Relaxed point defects in Ga8As7P (F-43m)

Each is one defect in a periodic cell, named by the atoms that it adds and removes. Nearby atoms may have rearranged, and its site needn't be the most stable one. Unless it was free, the lattice is the bulk crystal's, which may come from another functional.

One P vacancy (As28Ga32P3, charge -3), relaxed in r2SCAN:
63
Lattice="0 11.2782 0 -11.2782 0 0 0 0 11.2782" pbc="T T T"
As -2.808 2.805 0.015
P 0.001 5.601 0
Ga -9.905 6.998 1.338
Ga -6.991 9.895 1.334
Ga -9.859 1.406 1.4
Ga -4.32 1.44 1.426
Ga -7.005 4.132 1.4
Ga -1.414 9.857 1.411
Ga -1.453 4.318 1.45
Ga -4.134 6.975 1.452
As -8.478 5.602 2.72
As -5.611 8.476 2.736
As -2.813 0.025 2.81
As -0.017 2.804 2.805
As -11.269 8.433 2.801
As -8.446 11.249 2.789
As -5.524 2.966 2.909
As -2.985 5.471 2.985
Ga -6.983 1.447 4.102
Ga -6.982 6.97 4.09
Ga -1.453 6.975 4.134
Ga -9.851 4.208 4.208
Ga -9.878 9.871 4.23
Ga -4.214 9.858 4.211
Ga -1.428 1.439 4.317
As -2.913 2.967 5.519
As -5.608 0.026 5.605
As -8.453 2.746 5.6
As -11.272 5.622 5.616
As -8.407 8.419 5.57
As -2.739 8.478 5.609
P -11.255 11.264 5.61
Ga -5.697 5.738 5.702
Ga -9.868 1.343 6.981
Ga -4.103 1.447 6.981
Ga -1.404 4.132 7.001
Ga -6.986 4.155 6.984
Ga -9.816 7.019 7.004
Ga -4.089 6.971 6.985
Ga -6.985 9.83 6.985
Ga -1.335 9.895 6.989
As -11.236 2.777 8.444
As -8.43 5.587 8.428
As -11.241 8.431 8.432
As -5.573 8.418 8.408
As -8.415 11.235 8.413
As -2.788 11.25 8.444
As -5.6 2.746 8.452
As -2.721 5.6 8.479
Ga -7.007 7.02 9.816
Ga -9.841 9.856 9.839
Ga -6.981 1.342 9.866
Ga -1.402 1.405 9.86
Ga -9.879 4.24 9.876
Ga -4.213 4.21 9.85
Ga -1.336 6.997 9.901
Ga -4.231 9.872 9.875
As -8.447 2.778 11.23
As -8.435 8.431 11.241
As -5.62 5.623 11.273
As -2.802 8.431 11.265
As -11.268 11.258 11.268
P -5.611 11.264 11.254

One P vacancy (As28Ga32P3, charge -1), loosely relaxed in r2SCAN:
63
Lattice="0 11.2782 0 -11.2782 0 0 0 0 11.2782" pbc="T T T"
As -2.828 2.827 0.002
As -5.652 5.634 0.004
P -0.013 5.639 0.018
As -8.453 8.459 0.009
P -5.643 11.264 0.016
Ga -9.861 1.416 1.409
Ga -4.249 1.403 1.402
Ga -7.067 4.214 1.415
Ga -1.389 4.262 1.384
Ga -9.869 7.029 1.408
Ga -4.228 7.061 1.406
Ga -7.011 9.885 1.397
Ga -1.403 9.875 1.407
As -2.824 0.003 2.825
As -0.006 2.824 2.817
As -2.817 5.653 2.807
As -5.644 8.436 2.836
As -11.272 8.457 2.826
As -8.454 11.274 2.82
As -5.656 2.86 2.876
As -8.409 5.624 2.887
Ga -1.406 1.411 4.247
Ga -1.405 7.044 4.224
Ga -4.241 9.87 4.219
Ga -7.095 1.433 4.262
Ga -9.85 4.188 4.257
Ga -4.388 4.505 4.32
Ga -9.863 9.87 4.251
Ga -6.755 6.84 4.39
As -5.648 0.007 5.644
As -2.902 2.893 5.628
As -11.272 5.634 5.646
As -8.386 8.373 5.637
As -2.818 8.464 5.62
P -0.016 11.262 5.637
As -8.442 2.842 5.702
Ga -6.803 4.524 6.786
Ga -4.303 6.981 6.89
Ga -9.89 1.39 6.992
Ga -1.421 4.22 7.047
Ga -7.063 9.861 7.05
Ga -1.392 9.9 7.022
Ga -4.268 1.455 7.071
Ga -9.843 7.03 7.081
As -2.833 0.011 8.443
As -5.714 2.848 8.431
As -8.459 5.582 8.448
As -2.876 5.617 8.429
As -5.664 8.409 8.431
As -8.464 0.008 8.458
As -11.276 2.816 8.455
As -0.005 8.462 8.45
Ga -6.996 1.389 9.885
Ga -1.417 1.42 9.858
Ga -4.28 4.187 9.853
Ga -9.899 4.282 9.888
Ga -7.1 7.01 9.854
Ga -1.394 7.035 9.877
Ga -9.86 9.868 9.863
Ga -4.244 9.888 9.876
As -0.001 0.005 11.272
As -8.467 2.815 11.262
As -2.82 8.462 11.27

One P vacancy (As28Ga32P3, charge -2, atomic moments summing to 0.6 μB), relaxed in r2SCAN:
63
Lattice="0 11.2782 0 -11.2782 0 0 0 0 11.2782" pbc="T T T"
As -2.806 2.812 0.014
P -0.002 5.596 0.001
Ga -9.897 7.01 1.339
Ga -6.993 9.894 1.334
Ga -9.863 1.411 1.405
Ga -4.3 1.441 1.428
Ga -6.997 4.16 1.408
Ga -1.407 9.858 1.406
Ga -1.457 4.32 1.455
Ga -4.123 6.964 1.458
As -8.466 5.6 2.744
As -5.594 8.477 2.733
As -2.806 0.022 2.804
As -0.017 2.813 2.805
As -11.27 8.428 2.803
As -8.441 11.253 2.789
As -5.531 2.954 2.919
As -2.995 5.45 2.993
Ga -6.988 1.441 4.129
Ga -6.972 7.014 4.088
Ga -1.46 6.964 4.122
Ga -9.856 4.208 4.217
Ga -9.881 9.875 4.224
Ga -4.207 9.865 4.205
Ga -1.43 1.442 4.299
As -2.922 2.956 5.527
As -5.605 0.016 5.605
As -8.462 2.748 5.604
Ga -5.646 5.634 5.643
As 0.001 5.628 5.61
As -8.402 8.414 5.578
As -2.736 8.477 5.593
P -11.263 11.268 5.61
Ga -9.877 1.347 6.986
Ga -4.128 1.442 6.986
Ga -6.983 4.134 6.984
Ga -1.41 4.159 6.995
Ga -9.814 7.006 7.004
Ga -4.091 7.014 6.973
Ga -6.993 9.845 6.991
Ga -1.335 9.893 6.992
As -11.25 2.785 8.441
As -8.422 5.574 8.421
As -11.24 8.423 8.424
As -5.581 8.415 8.401
As -8.423 11.243 8.422
As -2.79 11.253 8.439
As -5.604 2.748 8.461
As -2.746 5.6 8.463
Ga -7.007 7.007 9.814
Ga -9.843 9.852 9.84
Ga -6.986 1.347 9.875
Ga -1.406 1.41 9.861
Ga -9.879 4.246 9.878
Ga -4.218 4.209 9.855
Ga -1.34 7.01 9.896
Ga -4.224 9.875 9.879
As -8.443 2.785 11.248
As -8.427 8.425 11.238
As -5.611 5.628 11.276
As -2.804 8.429 11.269
As -11.265 11.26 11.264
P -5.612 11.268 11.261

One As vacancy (As27Ga32P4, charge -3), loosely relaxed in r2SCAN:
63
Lattice="0 11.2782 0 -11.2782 0 0 0 0 11.2782" pbc="T T T"
P -5.635 0.019 0.026
Ga -11.191 0.076 0.015
As -2.835 2.908 0.039
P -11.26 5.644 0.027
As -5.651 5.625 0.045
As -8.366 8.437 0.039
As -2.767 8.512 0.061
As -8.673 2.607 0.166
Ga -7.149 4.13 1.336
Ga -4.239 1.403 1.404
Ga -9.876 7.04 1.406
Ga -4.209 7.069 1.419
Ga -1.297 9.98 1.447
Ga -1.337 4.252 1.48
Ga -7.028 9.942 1.477
As -8.598 0.102 2.648
As -11.175 2.686 2.652
As -5.668 2.827 2.824
As -8.451 5.611 2.824
As -2.8 0.033 2.868
As -2.813 5.672 2.857
As -11.249 8.476 2.871
As -5.606 8.467 2.854
Ga -7.12 1.344 4.151
Ga -1.327 1.49 4.224
Ga -9.934 4.161 4.153
Ga -4.194 9.904 4.248
Ga -9.792 9.951 4.224
Ga -4.263 4.265 4.256
Ga -7.017 7.022 4.255
Ga -1.38 7.084 4.253
P -11.252 0.028 5.629
As -5.624 0.027 5.639
As -8.464 2.814 5.61
As -11.253 5.655 5.64
As -2.822 2.844 5.663
P -5.631 5.652 5.663
As -8.437 8.459 5.665
As -2.78 8.502 5.683
Ga -9.881 1.396 7.043
Ga -7.033 4.246 7.021
Ga -1.392 4.27 7.047
Ga -4.229 7.051 7.047
Ga -7.009 9.888 7.046
Ga -4.213 1.426 7.09
Ga -9.854 7.067 7.09
Ga -1.327 9.954 7.07
As -11.253 2.895 8.45
As -8.384 0.023 8.451
As -2.746 0.071 8.536
As -5.644 2.833 8.485
As -8.445 5.636 8.485
As -2.792 5.674 8.493
As -11.21 8.531 8.534
As -5.604 8.488 8.492
Ga -4.237 4.266 9.886
Ga -7.007 7.038 9.884
Ga -1.34 7.07 9.939
Ga -4.207 9.94 9.939
Ga -7.072 1.469 9.978
Ga -1.303 1.544 9.991
Ga -9.809 4.208 9.978
Ga -9.73 9.962 9.988

One As vacancy (As27Ga32P4, charge -1), loosely relaxed in r2SCAN:
63
Lattice="0 11.2782 0 -11.2782 0 0 0 0 11.2782" pbc="T T T"
P -5.601 0.019 0.03
As -11.274 0.075 0.038
As -2.752 2.835 0.028
As -5.653 5.647 0.022
As -8.454 8.453 0.028
As -2.793 8.491 0.032
Ga -4.192 1.405 1.42
Ga -9.993 1.725 1.443
Ga -1.09 4.168 1.388
Ga -9.86 6.989 1.434
Ga -4.199 7.042 1.403
Ga -7.037 9.937 1.379
Ga -7.096 4.271 1.456
Ga -1.4 9.933 1.456
As -8.547 0.105 2.794
As -5.64 2.823 2.816
As -2.73 5.563 2.788
As -5.641 8.465 2.832
As -0.001 8.467 2.824
As -2.671 0.157 2.902
As -8.651 5.454 2.923
Ga -10.502 3.578 3.967
Ga -7.066 1.413 4.229
Ga -4.232 4.243 4.248
Ga -7.096 6.959 4.205
Ga -1.413 7.034 4.223
Ga -4.165 9.931 4.199
Ga -9.907 9.927 4.256
Ga -1.079 1.661 4.351
As -0.035 5.517 5.541
As -8.575 2.786 5.554
P -5.641 5.644 5.603
As -8.461 8.459 5.609
As -2.819 8.461 5.628
As -5.642 11.274 5.629
As -2.845 2.825 5.68
P -11.262 11.246 5.706
Ga -7.065 4.252 6.927
Ga -9.87 6.992 6.959
Ga -4.27 7.039 7.002
Ga -7.044 9.856 7.041
Ga -1.378 9.874 7.031
Ga -9.87 1.344 7.056
Ga -4.243 1.41 7.051
Ga -1.455 4.252 7.068
As -11.277 2.828 8.448
As -5.659 2.829 8.443
As -8.439 5.648 8.407
As -11.268 8.432 8.446
As -2.842 5.677 8.482
As -5.631 8.468 8.468
As -8.421 11.265 8.498
As -2.825 11.269 8.453
Ga -1.414 1.412 9.848
Ga -9.869 4.279 9.846
Ga -6.988 1.39 9.915
Ga -4.229 4.247 9.885
Ga -1.38 7.047 9.904
Ga -7.047 7.059 9.861
Ga -9.853 9.871 9.891
Ga -4.238 9.901 9.912
As -8.433 2.867 11.243
P -11.222 5.677 11.233

One As vacancy (As27Ga32P4, charge -2, atomic moments summing to 0.6 μB), loosely relaxed in r2SCAN:
63
Lattice="0 11.2782 0 -11.2782 0 0 0 0 11.2782" pbc="T T T"
P -5.599 0.024 0.028
As -5.645 5.657 0.023
As -8.438 8.459 0.026
As -2.791 8.504 0.024
As -11.223 0.091 0.083
As -2.729 2.884 0.088
Ga -4.199 1.416 1.419
Ga -9.83 6.986 1.447
Ga -4.224 7.087 1.408
Ga -6.987 9.901 1.389
Ga -9.79 1.582 1.536
Ga -7.095 4.291 1.471
Ga -1.207 4.35 1.504
Ga -1.38 9.929 1.453
As -5.637 2.824 2.829
As -2.827 5.678 2.847
As -11.272 8.466 2.836
As -2.728 0.099 2.886
As -5.641 8.457 2.859
As -8.423 11.276 2.853
As -8.681 5.42 2.958
Ga -10.9 3.219 3.226
Ga -7.11 6.93 4.191
Ga -4.179 9.912 4.229
Ga -7.053 1.432 4.287
Ga -1.188 1.557 4.3
Ga -4.246 4.246 4.274
Ga -1.397 7.051 4.283
Ga -9.894 9.9 4.283
As -8.625 2.881 5.446
As -11.226 5.475 5.447
P -5.656 5.64 5.63
As -8.451 8.436 5.635
As -5.615 0.004 5.67
As -2.825 2.825 5.681
As -2.811 8.487 5.678
P -11.256 11.271 5.694
Ga -7.106 4.222 6.922
Ga -9.822 1.408 6.996
Ga -1.396 4.292 7.018
Ga -9.913 6.976 6.953
Ga -4.274 7.037 7.019
Ga -4.216 1.431 7.078
Ga -7.044 9.86 7.05
Ga -1.359 9.921 7.055
As -11.261 2.84 8.436
As -8.465 5.64 8.421
As -8.429 0.007 8.483
As -2.785 0.041 8.503
As -5.648 2.845 8.452
As -2.822 5.669 8.473
As -11.264 8.456 8.455
As -5.628 8.476 8.481
Ga -6.981 1.398 9.901
Ga -1.361 1.469 9.91
Ga -4.21 4.249 9.898
Ga -9.885 4.266 9.884
Ga -7.053 7.051 9.854
Ga -1.371 7.055 9.897
Ga -9.845 9.886 9.899
Ga -4.228 9.925 9.909
As -8.411 2.85 11.257
P -11.243 5.695 11.256

One interstitial P atom (As28Ga32P5, charge +2, atomic moments summing to 0.5 μB), loosely relaxed in r2SCAN:
65
Lattice="0 11.2782 0 -11.2782 0 0 0 0 11.2782" pbc="T T T"
As -5.65 5.637 0.006
As -8.456 8.443 0.009
P -5.671 11.25 0.005
P -1.054 1.78 1.051
Ga -4.334 1.335 1.419
Ga -9.703 1.385 1.433
Ga -7.04 4.217 1.416
Ga -1.4 4.425 1.399
Ga -9.899 7.035 1.395
Ga -4.246 7.048 1.419
Ga -1.452 9.79 1.449
Ga -7.02 9.866 1.398
As -5.66 2.811 2.839
As -8.429 5.666 2.795
As -5.643 8.446 2.828
As -0.002 8.436 2.843
As -2.841 11.254 2.839
As -11.265 2.825 2.919
As -2.872 5.655 2.871
As -8.436 11.216 2.875
Ga -7.046 1.395 4.246
Ga -1.42 7.048 4.245
Ga -4.244 9.848 4.242
Ga -1.421 1.336 4.331
Ga -4.287 4.232 4.285
Ga -9.751 4.339 4.309
Ga -7.015 7.029 4.272
Ga -9.915 9.864 4.289
As -0.008 5.636 5.648
As -2.83 8.446 5.641
As -5.643 11.267 5.643
As -8.459 2.802 5.651
As -2.839 2.812 5.659
P -5.658 5.627 5.654
As -8.464 8.442 5.653
P -0.007 11.249 5.667
Ga -9.903 1.366 7.015
Ga -4.247 1.396 7.045
Ga -1.418 4.219 7.04
Ga -7.039 4.253 7.036
Ga -4.276 7.029 7.011
Ga -7.041 9.85 7.04
Ga -1.399 9.865 7.018
Ga -9.861 7.034 7.06
As -8.433 0.016 8.43
As -11.265 2.827 8.437
As -2.799 5.666 8.426
As -2.876 11.215 8.434
As -5.654 2.803 8.457
As -8.476 5.617 8.477
As -5.653 8.442 8.463
As -0.009 8.443 8.454
Ga -1.437 1.385 9.701
Ga -4.311 4.339 9.749
Ga -9.755 9.78 9.754
Ga -7.018 1.366 9.899
Ga -9.908 4.239 9.906
Ga -7.06 7.036 9.861
Ga -1.396 7.034 9.895
Ga -4.291 9.865 9.914
As -8.438 2.828 11.262
As -2.922 2.826 11.264
P -11.264 5.666 11.262
As -2.844 8.434 11.277
As -11.268 11.18 11.265

One interstitial As atom (As29Ga32P4, charge +3), relaxed in r2SCAN:
65
Lattice="0 11.2782 0 -11.2782 0 0 0 0 11.2782" pbc="T T T"
Ga -4.425 1.24 1.218
Ga -1.237 4.429 1.232
Ga -9.849 1.362 1.355
Ga -7.057 4.244 1.366
Ga -9.854 7.046 1.38
Ga -4.246 7.059 1.374
Ga -1.353 9.848 1.35
Ga -7.05 9.853 1.386
As -2.741 2.709 2.74
As -11.267 2.796 2.813
As -5.643 2.801 2.807
As -8.454 5.625 2.805
As -2.81 5.641 2.807
As -11.271 8.45 2.805
As -5.634 8.451 2.81
As -8.458 11.267 2.807
As -2.811 11.262 2.806
Ga -7.06 1.37 4.244
Ga -7.035 7.029 4.245
Ga -1.378 7.06 4.242
Ga -9.855 9.847 4.239
Ga -9.856 4.27 4.265
Ga -4.345 4.354 4.34
Ga -4.274 9.856 4.267
Ga -1.223 1.236 4.421
As -8.458 2.811 5.627
As -2.811 2.801 5.639
As -11.27 5.655 5.649
As -8.448 8.439 5.632
As -2.816 8.452 5.628
P -5.688 5.683 5.685
P -11.18 11.167 5.723
As -5.661 11.262 5.656
Ga -9.856 1.372 7.043
Ga -7.034 4.24 7.029
Ga -9.849 7.049 7.048
Ga -4.247 7.028 7.032
Ga -1.391 9.851 7.045
Ga -4.25 1.371 7.057
Ga -1.371 4.245 7.053
Ga -7.054 9.835 7.051
As -11.27 2.807 8.448
As -8.444 5.634 8.44
As -11.263 8.447 8.446
As -5.633 8.439 8.444
As -8.449 11.256 8.446
As -5.632 2.811 8.454
As -2.81 5.623 8.453
As -2.813 11.266 8.452
Ga -1.364 1.361 9.845
Ga -9.849 4.234 9.843
Ga -7.053 7.051 9.844
Ga -9.848 9.847 9.842
Ga -7.046 1.372 9.853
Ga -4.272 4.27 9.855
Ga -1.384 7.045 9.85
Ga -4.24 9.846 9.851
P -11.173 5.718 11.17
P -5.724 11.166 11.176
As -11.249 11.251 11.243
As -8.452 2.809 11.263
As -2.819 2.796 11.263
As -5.655 5.656 11.266
As -8.452 8.449 11.258
As -2.807 8.449 11.269

One interstitial As atom (As29Ga32P4, charge +2, atomic moments summing to 0.6 μB), loosely relaxed in r2SCAN:
65
Lattice="0 11.2782 0 -11.2782 0 0 0 0 11.2782" pbc="T T T"
P -0.006 5.598 0
Ga -4.347 1.262 1.118
Ga -7.045 4.303 1.311
Ga -1.316 9.847 1.312
Ga -9.812 1.401 1.38
Ga -1.389 4.227 1.384
Ga -9.894 6.991 1.352
Ga -4.224 7.086 1.374
Ga -7.045 9.845 1.376
As -11.214 2.803 2.814
As -5.684 2.809 2.801
As -8.431 5.642 2.791
As -2.814 5.691 2.808
As -11.247 8.459 2.787
As -5.631 8.457 2.803
As -2.802 11.216 2.798
As -8.438 11.26 2.798
As -3.188 2.455 3.187
Ga -7.054 1.365 4.245
Ga -9.81 4.234 4.217
Ga -7.039 7.053 4.234
Ga -1.381 7.087 4.218
Ga -4.246 9.848 4.242
Ga -9.843 9.858 4.234
Ga -1.12 1.261 4.341
Ga -4.349 4.515 4.345
As -8.439 2.809 5.631
As -11.227 5.668 5.588
As -8.444 8.452 5.633
As -2.808 8.457 5.628
As -5.637 11.257 5.634
As -2.805 2.808 5.681
P -5.729 5.724 5.724
P -11.171 11.17 5.722
Ga -9.845 1.379 7.039
Ga -7.052 4.234 7.048
Ga -1.315 4.303 7.04
Ga -9.846 7.051 7.044
Ga -4.239 7.052 7.035
Ga -1.38 9.844 7.043
Ga -7.043 9.855 7.039
Ga -4.248 1.365 7.051
As -11.256 2.823 8.427
As -5.635 2.81 8.435
As -2.796 5.641 8.426
As -5.637 8.452 8.44
As -8.447 11.255 8.443
As -2.802 11.26 8.435
As -8.466 5.632 8.462
As -11.267 8.428 8.463
Ga -7.041 1.378 9.839
Ga -1.385 1.401 9.809
Ga -4.221 4.234 9.806
Ga -7.048 7.052 9.843
Ga -9.852 9.849 9.847
Ga -4.236 9.857 9.838
Ga -9.89 4.247 9.884
Ga -1.359 6.991 9.887
As -11.232 0.028 11.228
As -8.43 2.823 11.25
As -2.819 2.802 11.211
As -5.594 5.666 11.222
As -2.79 8.459 11.244
P -5.724 11.17 11.166
As -8.467 8.43 11.263

P in place of one Ga atom (As56Ga63P9, charge +2), relaxed in r2SCAN:
128
Lattice="-11.2782 0 11.2782 0 11.2782 11.2782 -11.2782 11.2782 0" pbc="T T T"
As -5.643 5.636 0.007
As -5.64 2.821 2.823
As -8.456 5.637 2.824
As -2.802 5.621 2.825
As -5.652 8.47 2.828
Ga -4.259 4.251 4.254
Ga -7.023 7.014 4.256
Ga -9.958 9.875 4.277
Ga -12.677 12.596 4.274
As -5.642 0.005 5.637
As -8.457 2.821 5.639
As -2.804 2.822 5.624
As -11.274 5.636 5.635
P -5.638 5.634 5.643
As -0.006 5.621 5.622
As -8.45 8.468 5.63
As -2.819 8.454 5.641
As -5.652 11.268 5.629
P -11.282 11.272 5.665
As -8.457 14.097 5.666
Ga -7.026 4.25 7.021
Ga -4.256 7.02 7.022
Ga -12.677 9.882 7.038
Ga -9.897 12.659 7.045
Ga -9.876 7.048 7.053
Ga -7.053 9.868 7.061
Ga -15.507 12.686 7.052
Ga -12.688 15.503 7.055
As -5.658 2.821 8.477
As -8.454 5.621 8.478
As -2.822 5.639 8.459
As -11.275 8.462 8.461
As -5.636 8.453 8.46
As -0.009 8.472 8.473
As -14.096 11.283 8.461
As -8.456 11.277 8.463
As -2.806 11.269 8.473
As -11.279 14.1 8.461
As -5.646 14.093 8.463
As -8.465 16.914 8.462
Ga -9.964 4.272 9.879
Ga -12.677 7.039 9.881
Ga -7.054 7.055 9.873
Ga -15.521 9.882 9.881
Ga -9.868 9.87 9.872
Ga -4.262 9.896 9.9
Ga -18.287 12.594 9.883
Ga -12.687 12.69 9.871
Ga -7.026 12.662 9.901
Ga -15.503 15.502 9.871
Ga -9.894 15.53 9.899
Ga -12.659 18.294 9.899
As -5.659 5.62 11.274
P -11.287 5.667 11.272
As -14.096 8.462 11.283
As -8.457 8.46 11.279
As -2.808 8.47 11.271
As -22.527 11.315 11.313
P -16.894 11.271 11.277
As -11.278 11.278 11.279
P -5.643 11.275 11.277
As -19.776 14.064 11.309
As -14.097 14.099 11.279
As -8.459 14.097 11.279
As -2.847 14.1 11.277
P -11.281 16.912 11.278
As -8.459 19.713 11.282
Ga -12.677 4.27 12.596
Ga -18.286 9.878 12.602
Ga -15.505 7.049 12.683
Ga -9.897 7.042 12.66
Ga -12.686 9.871 12.69
Ga -7.027 9.898 12.664
P -21.143 12.686 12.69
Ga -15.515 12.66 12.661
Ga -9.867 12.689 12.691
Ga -4.279 12.661 12.662
Ga -12.66 15.529 12.664
Ga -7.054 15.502 12.691
Ga -15.508 18.327 12.698
Ga -9.895 18.275 12.663
Ga -18.32 15.516 12.753
Ga -12.704 21.13 12.754
As -8.457 5.667 14.102
As -11.278 8.46 14.1
As -5.644 8.461 14.094
As -19.773 11.308 14.067
As -14.096 11.278 14.101
As -8.459 11.277 14.098
As -2.845 11.278 14.101
As -22.525 14.061 14.06
As -16.892 14.099 14.103
As -11.28 14.097 14.099
As -14.096 16.913 14.093
As -11.277 19.711 14.101
Ga -12.685 7.055 15.502
Ga -15.499 9.869 15.504
Ga -9.893 9.898 15.531
Ga -18.316 12.748 15.521
Ga -12.658 12.662 15.532
Ga -7.054 12.689 15.503
Ga -21.084 15.515 15.517
Ga -15.522 15.548 15.547
Ga -9.868 15.502 15.503
Ga -18.287 18.315 15.548
Ga -12.704 18.315 15.519
Ga -15.521 21.132 15.52
As -8.464 8.46 16.914
P -11.28 11.276 16.914
As -14.096 14.094 16.912
P -16.918 16.918 16.92
As -14.101 19.734 16.921
Ga -12.658 9.897 18.294
Ga -15.506 12.703 18.33
Ga -9.896 12.662 18.278
Ga -18.291 15.547 18.315
Ga -12.705 15.522 18.314
Ga -21.139 18.328 18.329
Ga -15.537 18.301 18.301
Ga -18.316 21.133 18.315
As -8.458 11.277 19.712
As -11.283 14.101 19.709
As -14.102 16.92 19.736
As -16.918 19.734 19.737
Ga -12.705 12.753 21.131
Ga -15.522 15.52 21.133
Ga -18.319 18.316 21.135
Ga -21.085 21.134 21.135

Ga in place of one P atom (As56Ga65P7, charge -2), relaxed in r2SCAN:
128
Lattice="-11.2782 0 11.2782 0 11.2782 11.2782 -11.2782 11.2782 0" pbc="T T T"
As -0.002 0.003 0.001
As -2.822 0.002 2.822
As -11.277 8.458 2.823
Ga -9.896 9.902 4.249
Ga -12.654 12.658 4.249
Ga -4.253 4.253 4.253
Ga -7.024 7.024 4.254
P -5.638 5.639 5.639
As -8.461 8.461 5.636
P -11.277 11.277 5.637
As -14.095 14.094 5.636
As -14.08 8.472 5.664
As -8.474 14.08 5.669
Ga -7.025 4.254 7.025
Ga -9.875 7.048 7.049
Ga -4.254 7.025 7.025
Ga -12.656 9.899 7.002
Ga -15.509 12.68 7.048
Ga -9.9 12.656 7.004
Ga -12.683 15.507 7.05
Ga -7.049 9.875 7.05
As -8.46 0 8.46
As -8.461 5.638 8.462
As -14.089 5.67 8.466
As -16.893 8.473 8.476
As -11.285 8.458 8.459
As -5.636 8.461 8.462
As -14.097 11.27 8.457
As -8.461 11.282 8.462
As -16.92 14.094 8.462
As -11.274 14.095 8.46
As -5.671 14.083 8.472
As -14.094 16.921 8.463
As -8.481 16.893 8.481
Ga -9.9 4.25 9.9
Ga -12.657 6.998 9.897
Ga -7.047 7.048 9.877
Ga -15.553 9.9 9.9
Ga -9.861 9.858 9.864
Ga -4.249 9.903 9.898
Ga -18.308 12.659 9.903
Ga -12.694 12.691 9.861
Ga -7.002 12.656 9.9
Ga -15.508 15.508 9.874
Ga -9.901 15.549 9.901
Ga -12.657 18.309 9.901
P -11.277 5.638 11.278
As -19.731 8.457 11.277
As -14.095 8.459 11.27
As -8.457 8.457 11.287
As -2.824 8.458 11.278
P -16.921 11.277 11.279
As -11.275 11.279 11.276
P -5.638 11.278 11.278
As -19.734 14.103 11.285
As -14.095 14.095 11.281
As -8.46 14.095 11.274
As -16.914 16.916 11.29
P -11.277 16.92 11.278
Ga -12.657 4.251 12.656
Ga -15.507 7.049 12.68
Ga -9.896 6.998 12.66
Ga -18.307 9.901 12.66
Ga -12.689 9.861 12.691
Ga -6.999 9.897 12.659
Ga -21.145 12.692 12.694
Ga -15.552 12.654 12.654
Ga -9.859 12.69 12.695
Ga -4.248 12.658 12.653
Ga -18.327 15.506 12.722
Ga -12.652 15.549 12.653
Ga -7.049 15.507 12.683
Ga -15.503 18.331 12.718
Ga -9.899 18.309 12.656
Ga -12.691 21.144 12.692
As -11.274 2.829 14.103
As -14.095 5.638 14.095
As -8.466 5.668 14.09
As -16.919 8.461 14.095
As -11.269 8.458 14.096
As -5.664 8.469 14.085
As -19.728 11.286 14.105
As -14.093 11.282 14.093
As -8.456 11.269 14.099
As -16.886 14.08 14.082
As -11.28 14.095 14.095
As -5.636 14.094 14.095
As -14.074 16.892 14.075
As -8.462 16.921 14.095
Ga -12.679 7.049 15.508
Ga -15.505 9.876 15.506
Ga -18.325 12.721 15.509
Ga -7.046 12.68 15.51
Ga -21.112 15.507 15.508
Ga -9.873 15.508 15.508
Ga -15.544 15.554 15.544
Ga -12.716 18.331 15.503
Ga -15.502 21.115 15.503
Ga -9.898 9.899 15.554
Ga -12.653 12.654 15.552
Ga -18.276 18.28 15.565
As -14.095 8.461 16.919
As -8.475 8.472 16.895
As -16.917 11.284 16.917
P -11.278 11.277 16.921
As -14.081 14.081 16.885
As -8.461 14.094 16.919
As -22.547 16.916 16.92
Ga -16.912 16.9 16.918
As -11.288 16.917 16.915
As -16.916 22.541 16.918
Ga -12.661 9.902 18.307
Ga -15.509 12.723 18.325
Ga -9.902 12.659 18.309
Ga -12.721 15.507 18.327
Ga -18.289 15.558 18.287
Ga -21.119 18.331 18.332
Ga -15.56 18.285 18.276
Ga -18.333 21.118 18.334
As -11.279 8.458 19.732
As -14.106 11.287 19.728
As -11.285 14.104 19.733
Ga -12.694 12.692 21.144
Ga -15.508 15.509 21.111
Ga -18.331 18.33 21.119
Ga -21.148 21.144 21.147
As -14.105 14.108 22.55
As -16.919 16.917 22.548
